Relaxed point defects in In2S3 (I41/amd)

Each is one defect in a periodic cell, named by the atoms that it adds and removes. Nearby atoms may have rearranged, and its site needn't be the most stable one. Unless it was free, the lattice is the bulk crystal's, which may come from another functional.

Sb in place of one S atom (In32S47Sb, charge -1), loosely relaxed in r2SCAN:
80
Lattice="-7.6751 -7.6751 0 7.6751 -7.6751 0 -3.8375 -3.8375 16.3348" pbc="T T T"
In -0.01 -11.522 0.015
S -1.878 -9.593 0.013
In 0.01 -3.847 0.018
S -1.835 -1.917 0.049
S 1.879 -1.919 0.013
S 1.827 -13.494 0.108
S -1.876 -13.443 0.061
S 1.836 -9.592 0.05
In 0.021 -7.706 0.07
S -1.825 -5.819 0.107
S 1.879 -5.768 0.058
In -0.017 -0.032 0.068
In -3.836 -9.59 1.517
In 3.839 -9.591 1.498
S -0.015 -15.282 2.622
S -0.012 -11.608 2.567
S 0.021 -7.604 2.627
S 0.016 -3.933 2.57
In -1.778 -13.443 2.7
In 1.753 -13.448 2.726
In -1.751 -5.773 2.725
In 1.786 -5.767 2.694
S -3.832 -11.684 2.848
S -3.839 -4.016 2.835
S -3.836 -7.507 2.864
S 3.84 -7.505 2.854
S -2.083 -13.42 5.329
S -5.596 -5.743 5.335
S -2.091 -5.742 5.326
S 2.096 -5.741 5.319
In -3.824 -11.354 5.45
In 3.823 -11.346 5.432
In -3.834 -7.796 5.487
In 3.832 -7.791 5.483
S -5.661 -9.576 5.581
S -2.004 -9.572 5.603
S 2.002 -9.571 5.6
S 5.659 -9.576 5.582
In 0.006 -5.771 6.649
In -0.005 -13.416 6.69
S -7.675 -11.481 8.14
S -3.83 -11.448 8.072
S 3.829 -11.445 8.061
In -5.756 -9.619 8.114
In -1.917 -9.581 8.149
In 1.914 -9.584 8.148
S -3.837 -7.724 8.117
S 3.833 -7.723 8.115
In -1.921 -1.941 8.114
S -0.001 -11.442 8.171
S -7.675 -7.737 8.16
S 0 -7.717 8.169
In -3.856 -13.399 9.606
In -3.816 -5.718 9.6
S -9.522 -9.659 10.621
S -5.824 -9.66 10.621
S -1.834 -9.571 10.681
S 1.832 -9.572 10.682
In -7.674 -11.399 10.804
In -0.002 -11.358 10.846
In -7.672 -7.845 10.774
In -0.001 -7.805 10.837
S -1.797 -13.366 10.924
S 1.801 -13.365 10.92
S -5.922 -13.436 10.992
S -1.752 -5.759 10.99
Sb -0.002 -15.175 13.5
S -7.673 -11.741 13.486
S -0.002 -11.563 13.458
S 0.002 -7.511 13.481
In -2.116 -13.412 13.62
In -5.556 -5.735 13.615
In -5.652 -13.442 13.67
In -2.018 -5.764 13.668
S -3.937 -15.274 13.818
S -3.858 -11.615 13.834
S -3.733 -7.594 13.82
S -3.813 -3.939 13.832
In 0.003 -9.57 14.856
In -7.675 -9.759 14.988

Sb in place of one S atom (In32S47Sb, charge +1), loosely relaxed in r2SCAN:
80
Lattice="-7.6751 -7.6751 0 7.6751 -7.6751 0 -3.8375 -3.8375 16.3348" pbc="T T T"
S -1.873 -5.731 0.037
S 1.835 -5.683 0.064
In -0.048 -3.788 0.081
S -5.967 -9.403 0.518
In 3.815 -9.659 1.463
In -3.694 -9.583 1.532
Sb -7.331 -8.315 2.443
S -0.032 -11.778 2.528
S 0.06 -7.656 2.521
In -2.031 -13.239 2.605
In -5.828 -5.915 2.638
S -0.037 -4.027 2.623
In -1.751 -5.85 2.735
In 1.778 -5.833 2.73
S 3.929 -7.53 2.811
S -3.868 -4.048 2.824
S -3.945 -11.625 2.909
S -3.644 -7.559 2.923
S -2.027 -13.469 5.265
S -5.554 -5.777 5.327
S 2.124 -5.778 5.338
In 3.821 -11.382 5.449
S -2.063 -5.759 5.362
In -3.79 -7.818 5.549
In 3.885 -7.82 5.497
In -3.817 -11.394 5.554
S -5.632 -9.595 5.645
S 2.03 -9.572 5.6
S 5.678 -9.619 5.601
S -1.983 -9.629 5.658
In 0.043 -13.428 6.679
In 0.025 -5.762 6.694
S 3.831 -11.449 8.11
S 3.865 -7.735 8.136
S -7.647 -11.458 8.19
S -3.828 -11.468 8.165
S 0.027 -11.462 8.194
In -5.748 -9.583 8.185
In -1.894 -9.608 8.19
In 1.931 -9.576 8.154
S -7.678 -7.736 8.177
S -3.822 -7.739 8.171
S 0.016 -7.729 8.205
In -1.906 -1.952 8.151
In -3.859 -5.73 9.614
In -3.839 -13.45 9.653
S -9.507 -9.611 10.697
S -5.849 -9.582 10.73
S -1.805 -9.592 10.725
S 1.839 -9.579 10.714
In -7.662 -11.361 10.841
In 0.026 -11.365 10.847
In -7.699 -7.817 10.818
In 0.011 -7.806 10.854
S -5.928 -13.425 11.014
S -1.748 -13.424 10.992
S 1.75 -13.439 10.994
S -1.762 -5.731 10.956
S -0.004 -15.18 13.447
S -7.71 -11.677 13.523
S -0.021 -11.657 13.481
S -0.055 -7.435 13.503
In -2.101 -5.628 13.502
In -5.62 -13.435 13.632
In -2.068 -13.395 13.602
In -5.646 -5.821 13.6
S 3.741 -11.564 13.717
S -3.828 -15.237 13.779
S -3.86 -11.579 13.763
S -3.731 -7.506 13.875
In -7.675 -9.555 14.847
In -0.142 -9.56 14.775
In 3.528 -11.261 16.175
S -5.788 -5.791 16.225
S -1.99 -17.23 16.289
S -5.863 -17.071 16.317
In -3.757 -15.278 16.325
S -5.673 -13.402 16.293
S -1.974 -13.372 16.283
In -3.842 -11.439 16.299

Sb in place of one S atom (In32S47Sb, charge +3), relaxed in r2SCAN:
80
Lattice="-7.6751 -7.6751 0 7.6751 -7.6751 0 -3.8375 -3.8375 16.3348" pbc="T T T"
S -1.828 -13.467 0.032
S -1.891 -5.732 0.019
S 1.828 -13.471 0.052
In -3.891 -9.452 1.346
In 3.88 -9.439 1.342
S 0.001 -7.635 2.506
S 0.001 -3.928 2.51
In -2.12 -13.148 2.611
In 2.122 -13.142 2.627
S -0.001 -11.827 2.559
In 1.739 -5.789 2.626
In -1.732 -5.79 2.65
S -4.011 -11.505 2.776
S -3.902 -7.452 2.837
S 3.901 -7.448 2.837
S -3.663 -3.822 2.775
Sb -7.676 -8.4 4.59
S -2.192 -13.316 5.252
S -2.008 -5.69 5.285
S 2.006 -5.692 5.274
S -5.483 -5.639 5.258
In 3.915 -11.381 5.449
In -3.92 -11.387 5.452
S -2.165 -9.557 5.542
S 2.163 -9.55 5.547
In -3.791 -7.63 5.555
In 3.786 -7.622 5.569
S -5.757 -9.47 5.699
S 5.754 -9.468 5.698
In -0.004 -13.751 6.534
In 0.006 -5.73 6.768
S -0.001 -11.598 8.01
S -3.92 -11.423 8.089
S 3.924 -11.422 8.088
In -1.881 -9.689 8.085
In 1.889 -9.695 8.091
S 0.007 -7.787 8.118
S -3.836 -7.73 8.145
S -7.67 -11.402 8.215
S 3.836 -7.726 8.157
In -1.919 -17.204 8.398
In -5.749 -9.528 8.404
S -7.678 -7.749 8.422
In -3.847 -13.397 9.649
In -3.832 -5.731 9.635
S -1.831 -9.673 10.613
S 1.829 -9.683 10.618
In -0.011 -11.467 10.692
In 0.007 -7.91 10.791
In -7.665 -11.434 10.874
S -9.534 -9.673 10.896
S -5.811 -9.663 10.905
S -1.718 -5.827 10.941
S -5.937 -13.49 10.986
S -1.766 -13.464 11.005
S 1.739 -13.484 10.958
In -7.683 -7.916 11.03
S 0.007 -11.702 13.433
S -3.816 -3.911 13.443
S -7.691 -11.75 13.516
S 0.006 -7.561 13.457
In -2.056 -5.823 13.545
S -0.016 -15.171 13.585
In -5.617 -13.471 13.611
In -2.078 -13.384 13.615
In -5.619 -5.745 13.552
S -3.818 -15.273 13.798
S -3.876 -11.595 13.761
S -3.864 -7.589 13.771
In -7.668 -9.65 14.815
In -0.015 -9.645 14.794
In 3.845 -11.393 15.867
In -3.832 -15.317 16.314
S -5.703 -13.448 16.304
S -1.987 -13.421 16.305
In -3.858 -11.476 16.28
S -1.961 -9.573 16.331
In -3.847 -7.65 16.3
S -5.592 -5.611 16.282
S -2.084 -5.634 16.274

Sb in place of one S atom (In32S47Sb, atomic moments summing to 0.6 μB), relaxed in r2SCAN:
80
Lattice="-7.6751 -7.6751 0 7.6751 -7.6751 0 -3.8375 -3.8375 16.3348" pbc="T T T"
In 0.006 -7.703 0.002
S -5.757 -5.779 0
S -1.85 -5.781 0.015
S 1.856 -5.779 0.013
S 5.764 -5.792 0.004
In 0.016 -0.078 0.02
In -3.796 -9.613 1.446
In 3.802 -9.612 1.441
S 0.004 -11.776 2.514
S 0.003 -3.877 2.508
S 0.004 -7.544 2.554
In -1.924 -13.488 2.669
In -5.735 -5.797 2.658
In -1.767 -5.725 2.68
In 1.776 -5.722 2.676
Sb -7.661 -7.894 2.843
S -3.71 -7.55 2.845
S 3.717 -7.553 2.848
S -3.85 -11.674 2.855
S -3.815 -3.994 2.856
S -2.075 -5.716 5.323
S 2.07 -5.717 5.322
S -2.131 -13.402 5.372
S -5.552 -5.722 5.37
In -3.832 -11.355 5.508
In 3.823 -11.354 5.511
In -3.818 -7.777 5.501
In 3.809 -7.782 5.503
S -5.65 -9.566 5.627
S -2.007 -9.573 5.638
S 1.992 -9.575 5.632
S 5.641 -9.568 5.633
In -0.003 -13.402 6.671
In -0.002 -5.732 6.695
S -3.839 -7.702 8.146
S 3.82 -7.707 8.149
In -1.929 -17.232 8.18
S -7.682 -11.426 8.19
S -3.86 -11.427 8.152
S -0.01 -11.442 8.199
S 3.841 -11.43 8.152
In -5.768 -9.558 8.173
In -1.928 -9.578 8.175
In 1.905 -9.582 8.171
S -7.682 -7.701 8.186
S -0.007 -7.706 8.195
In -3.843 -13.409 9.648
In -3.841 -5.731 9.65
S -9.5 -9.57 10.716
S -5.849 -9.562 10.712
S -1.834 -9.571 10.71
S 1.814 -9.579 10.708
In -7.669 -11.348 10.85
In -7.677 -7.787 10.842
In -0.005 -7.791 10.841
In -0.014 -11.356 10.86
S -5.925 -13.412 11
S -1.76 -13.415 11.002
S 1.751 -13.401 11.002
S -1.753 -5.726 10.998
S 0 -15.172 13.463
S -7.656 -11.67 13.479
S -0.019 -11.674 13.486
S 0 -7.498 13.461
In -2.066 -13.451 13.64
In -5.611 -13.439 13.635
In -5.623 -5.737 13.63
In -2.049 -5.746 13.625
S -3.844 -15.288 13.747
S -3.84 -7.575 13.742
S -3.833 -11.615 13.784
S -3.832 -3.929 13.817
In -7.647 -9.575 14.823
In -0.017 -9.576 14.826
In -3.847 -15.455 16.287
S -5.659 -13.476 16.303
S -2.016 -13.481 16.306
In -3.838 -7.706 16.276
S -1.898 -5.854 16.256
S -5.766 -5.848 16.26

Sb in place of one S atom (In32S47Sb, charge +2, atomic moments summing to 0.7 μB), loosely relaxed in r2SCAN:
80
Lattice="-7.6751 -7.6751 0 7.6751 -7.6751 0 -3.8375 -3.8375 16.3348" pbc="T T T"
S -1.84 -9.61 0.005
In -0.003 -3.842 0.012
In -3.863 -9.602 1.436
In 3.875 -9.561 1.381
S -0.041 -15.311 2.505
S 0.031 -11.642 2.532
S 0.013 -7.586 2.513
In 1.747 -13.524 2.648
In -1.782 -13.435 2.635
In -1.771 -5.779 2.64
In 1.758 -5.726 2.648
S -0.033 -3.911 2.556
S -3.856 -4.033 2.665
S -3.851 -11.686 2.802
S -3.848 -7.512 2.821
S 3.834 -7.51 2.79
In 3.79 -11.385 5.15
S -2.092 -13.435 5.293
S -2.148 -5.727 5.331
S 2.065 -5.742 5.295
In -3.875 -11.36 5.421
In 3.877 -7.792 5.391
S -5.589 -5.752 5.356
S 5.62 -9.695 5.53
S -5.73 -9.592 5.527
S -2.007 -9.604 5.541
S 2.014 -9.619 5.539
In -3.859 -7.844 5.468
In -0.021 -5.58 6.627
In -0.034 -13.432 6.701
In 5.583 -9.735 8.028
In 1.687 -9.286 7.955
S 3.778 -7.694 8.036
S -3.881 -11.44 8.101
In -2.045 -9.561 8.07
In -5.78 -9.511 8.058
S -0.14 -7.595 8.15
S -0.179 -15.487 8.181
S 0.007 -11.393 8.151
S -3.893 -7.731 8.197
S -7.673 -11.384 8.282
In -3.835 -13.414 9.553
Sb 4.18 -10.987 10.275
S 1.942 -9.575 10.486
S -5.863 -9.5 10.697
S -1.713 -9.505 10.662
In -0.002 -15.308 10.783
In 0.071 -11.471 10.782
In 0 -7.588 10.804
S 1.817 -13.462 10.913
In -3.818 -7.692 10.886
S -5.844 -13.43 11.009
S -1.801 -13.395 10.963
In -7.571 -11.419 10.987
S -1.802 -5.706 10.955
S -9.443 -9.591 11.333
S -0.003 -11.632 13.415
S 0.032 -7.514 13.432
S 0.005 -15.156 13.457
In -5.653 -5.708 13.534
In -2.054 -13.43 13.636
S -7.583 -11.717 13.576
S -3.819 -7.556 13.606
In -2.002 -5.7 13.59
In -5.577 -13.469 13.716
S -3.826 -11.603 13.749
S -3.838 -3.92 13.721
S -3.817 -15.281 13.774
In -7.681 -9.556 14.826
In 0 -9.581 14.821
S -5.672 -5.779 16.196
S -1.998 -5.776 16.231
S -5.702 -17.267 16.322
S -1.979 -17.301 16.321
In -3.799 -15.358 16.326
S -1.961 -13.413 16.271
In -3.832 -11.503 16.296
In 3.815 -11.506 16.284
S -5.679 -9.573 16.304
S -1.985 -9.566 16.308
